Relaxed crystal structures

TlErP2Se6 (P21), relaxed in r2SCAN+rVV10:
{"group": "P2_1", "cell": {"a": 6.729, "b": 7.48, "c": 10.188, "beta": 90.88}, "sites": [["Tl", "2a", 0.1788, 0, 0.491], ["Er", "2a", 0.2852, 0.776, 0.9982], ["P", "2a", 0.186, 0.2859, 0.8233], ["P", "2a", 0.3142, 0.5068, 0.7029], ["Se", "2a", 0.0941, 0.6906, 0.2587], ["Se", "2a", 0.1011, 0.7205, 0.7316], ["Se", "2a", 0.1247, 0.4137, 0.0156], ["Se", "2a", 0.354, 0.4114, 0.5077], ["Se", "2a", 0.4261, 0.084, 0.8309], ["Se", "2a", 0.4262, 0.0868, 0.1708]]}

KSbP2Se6 (P21), relaxed in r2SCAN+rVV10:
{"group": "P2_1", "cell": {"a": 6.936, "b": 7.513, "c": 10.347, "beta": 90.75}, "sites": [["K", "2a", 0.2027, 0, 0.5], ["Sb", "2a", 0.2663, 0.7909, 0.9459], ["P", "2a", 0.1763, 0.2861, 0.8209], ["P", "2a", 0.2982, 0.5076, 0.6985], ["Se", "2a", 0.0836, 0.6929, 0.2709], ["Se", "2a", 0.0748, 0.7176, 0.726], ["Se", "2a", 0.1421, 0.4178, 0.0131], ["Se", "2a", 0.3307, 0.4265, 0.5033], ["Se", "2a", 0.4197, 0.0946, 0.8236], ["Se", "2a", 0.449, 0.1128, 0.1927]]}

KSbP2Se6 (P21), relaxed in r2SCAN+rVV10:
{"group": "P2_1", "cell": {"a": 6.886, "b": 7.951, "c": 10.031, "beta": 91.16}, "sites": [["K", "2a", 0.1909, 0, 0.5034], ["Sb", "2a", 0.3165, 0.7168, 0.9859], ["P", "2a", 0.1922, 0.2965, 0.8229], ["P", "2a", 0.298, 0.5085, 0.6935], ["Se", "2a", 0.0788, 0.7037, 0.2614], ["Se", "2a", 0.0845, 0.7053, 0.7272], ["Se", "2a", 0.1551, 0.4154, 0.0241], ["Se", "2a", 0.3338, 0.4152, 0.497], ["Se", "2a", 0.4181, 0.0988, 0.8226], ["Se", "2a", 0.4354, 0.0877, 0.193]]}

KBiP2Se6 (P21), relaxed in r2SCAN+rVV10:
{"group": "P2_1", "cell": {"a": 6.93, "b": 7.631, "c": 10.218, "beta": 91.31}, "sites": [["K", "2a", 0.1952, 0, 0.4964], ["Bi", "2a", 0.2904, 0.7626, 0.9792], ["P", "2a", 0.19, 0.2887, 0.8215], ["P", "2a", 0.3019, 0.5095, 0.6976], ["Se", "2a", 0.0776, 0.6937, 0.2652], ["Se", "2a", 0.0857, 0.715, 0.7261], ["Se", "2a", 0.1461, 0.4099, 0.0175], ["Se", "2a", 0.3356, 0.4208, 0.5022], ["Se", "2a", 0.427, 0.0944, 0.8228], ["Se", "2a", 0.437, 0.1, 0.1903]]}

NaSbP2Se6 (P21), relaxed in r2SCAN+rVV10:
{"group": "P2_1", "cell": {"a": 6.825, "b": 7.658, "c": 9.784, "beta": 92.4}, "sites": [["Na", "2a", 0.1961, 0.98, 0.5007], ["Sb", "2a", 0.3127, 0.7026, 0.9726], ["P", "2a", 0.1903, 0.2631, 0.8109], ["P", "2a", 0.3118, 0.4754, 0.6802], ["Se", "2a", 0.0732, 0.6625, 0.2894], ["Se", "2a", 0.095, 0.6843, 0.6982], ["Se", "2a", 0.1428, 0.3885, 0.0144], ["Se", "2a", 0.3736, 0.3652, 0.4874], ["Se", "2a", 0.4287, 0.0672, 0.8216], ["Se", "2a", 0.4274, 0.0652, 0.1932]]}

BaGeP2Se6 (P21), relaxed in r2SCAN+rVV10:
{"group": "P2_1", "cell": {"a": 6.936, "b": 7.96, "c": 9.867, "beta": 91.23}, "sites": [["Ba", "2a", 0.2042, 0, 0.5046], ["Ge", "2a", 0.3349, 0.7067, 0.9973], ["P", "2a", 0.1936, 0.3016, 0.826], ["P", "2a", 0.295, 0.5127, 0.6951], ["Se", "2a", 0.0704, 0.7048, 0.2709], ["Se", "2a", 0.0711, 0.7014, 0.7157], ["Se", "2a", 0.1543, 0.4232, 0.0244], ["Se", "2a", 0.3264, 0.415, 0.4903], ["Se", "2a", 0.4107, 0.0996, 0.8228], ["Se", "2a", 0.4393, 0.0954, 0.2005]]}

BaSnP2Se6 (P21), relaxed in r2SCAN+rVV10:
{"group": "P2_1", "cell": {"a": 6.976, "b": 7.911, "c": 9.966, "beta": 91}, "sites": [["Ba", "2a", 0.2085, 0, 0.5018], ["Sn", "2a", 0.3002, 0.7459, 1.0016], ["P", "2a", 0.196, 0.2984, 0.822], ["P", "2a", 0.2981, 0.5132, 0.6945], ["Se", "2a", 0.069, 0.702, 0.2733], ["Se", "2a", 0.0734, 0.7027, 0.7157], ["Se", "2a", 0.1518, 0.4093, 0.0207], ["Se", "2a", 0.324, 0.4163, 0.4907], ["Se", "2a", 0.4169, 0.1021, 0.8124], ["Se", "2a", 0.4379, 0.1002, 0.2064]]}

SrGeP2Se6 (P21), relaxed in r2SCAN+rVV10:
{"group": "P2_1", "cell": {"a": 6.854, "b": 7.793, "c": 9.736, "beta": 91.36}, "sites": [["Sr", "2a", 0.2021, 0, 0.5023], ["Ge", "2a", 0.339, 0.7004, 1.0005], ["P", "2a", 0.1888, 0.2929, 0.8205], ["P", "2a", 0.3049, 0.5029, 0.6888], ["Se", "2a", 0.0746, 0.696, 0.2849], ["Se", "2a", 0.079, 0.6985, 0.6982], ["Se", "2a", 0.1433, 0.4155, 0.021], ["Se", "2a", 0.3545, 0.3925, 0.4866], ["Se", "2a", 0.4051, 0.0841, 0.8204], ["Se", "2a", 0.4315, 0.0869, 0.1984]]}

SrSnP2Se6 (P21), relaxed in r2SCAN+rVV10:
{"group": "P2_1", "cell": {"a": 6.919, "b": 7.78, "c": 9.749, "beta": 91.19}, "sites": [["Sr", "2a", 0.209, 0, 0.4993], ["Sn", "2a", 0.3003, 0.7441, 0.0077], ["P", "2a", 0.1908, 0.2895, 0.8175], ["P", "2a", 0.3078, 0.5017, 0.6878], ["Se", "2a", 0.0736, 0.694, 0.2872], ["Se", "2a", 0.0831, 0.698, 0.6976], ["Se", "2a", 0.1404, 0.4007, 0.0199], ["Se", "2a", 0.3518, 0.3912, 0.4849], ["Se", "2a", 0.4098, 0.0866, 0.8105], ["Se", "2a", 0.43, 0.0893, 0.2043]]}

RbSbP2Se6 (P21), relaxed in r2SCAN:
{"group": "P2_1", "cell": {"a": 7.074, "b": 8.181, "c": 10.386, "beta": 91.88}, "sites": [["Rb", "2a", 0.2007, 0, 0.5074], ["Sb", "2a", 0.3158, 0.7154, 0.9851], ["P", "2a", 0.1942, 0.3049, 0.8299], ["P", "2a", 0.286, 0.5156, 0.7041], ["Se", "2a", 0.0727, 0.7142, 0.2474], ["Se", "2a", 0.0776, 0.7046, 0.7413], ["Se", "2a", 0.1669, 0.4214, 0.0249], ["Se", "2a", 0.3114, 0.4335, 0.5113], ["Se", "2a", 0.4149, 0.1133, 0.8277], ["Se", "2a", 0.4494, 0.0932, 0.1906]]}

CaGeP2Se6 (P21), relaxed in r2SCAN:
{"group": "P2_1", "cell": {"a": 6.849, "b": 7.661, "c": 9.835, "beta": 92.17}, "sites": [["Ca", "2a", 0.2014, 0, 0.5059], ["Ge", "2a", 0.3439, 0.6943, 0.0013], ["P", "2a", 0.1869, 0.2867, 0.8145], ["P", "2a", 0.3093, 0.4975, 0.6855], ["Se", "2a", 0.0723, 0.6903, 0.298], ["Se", "2a", 0.0777, 0.6938, 0.6803], ["Se", "2a", 0.1385, 0.4091, 0.0127], ["Se", "2a", 0.378, 0.3767, 0.4914], ["Se", "2a", 0.4016, 0.073, 0.8189], ["Se", "2a", 0.4328, 0.0884, 0.1966]]}

PbGeP2Se6 (P21), relaxed in r2SCAN:
{"group": "P2_1", "cell": {"a": 6.978, "b": 7.779, "c": 9.895, "beta": 92.09}, "sites": [["Pb", "2a", 0.1893, 0, 0.5063], ["Ge", "2a", 0.3452, 0.6796, -0.0057], ["P", "2a", 0.1959, 0.2738, 0.8171], ["P", "2a", 0.3066, 0.4843, 0.6859], ["Se", "2a", 0.0628, 0.6764, 0.2895], ["Se", "2a", 0.0811, 0.6803, 0.6915], ["Se", "2a", 0.1479, 0.3961, 0.0134], ["Se", "2a", 0.3613, 0.3738, 0.4891], ["Se", "2a", 0.4109, 0.0666, 0.821], ["Se", "2a", 0.4368, 0.0723, 0.1988]]}

CaSnP2Se6 (P21), relaxed in r2SCAN:
{"group": "P2_1", "cell": {"a": 6.911, "b": 7.669, "c": 9.792, "beta": 91.1}, "sites": [["Ca", "2a", 0.2173, 0, 0.4956], ["Sn", "2a", 0.2994, 0.7498, 0.0382], ["P", "2a", 0.1866, 0.288, 0.8142], ["P", "2a", 0.3088, 0.4983, 0.6821], ["Se", "2a", 0.0779, 0.693, 0.2941], ["Se", "2a", 0.0811, 0.6954, 0.676], ["Se", "2a", 0.131, 0.3944, 0.0158], ["Se", "2a", 0.3702, 0.3727, 0.4863], ["Se", "2a", 0.3982, 0.0756, 0.8062], ["Se", "2a", 0.4303, 0.0876, 0.2094]]}
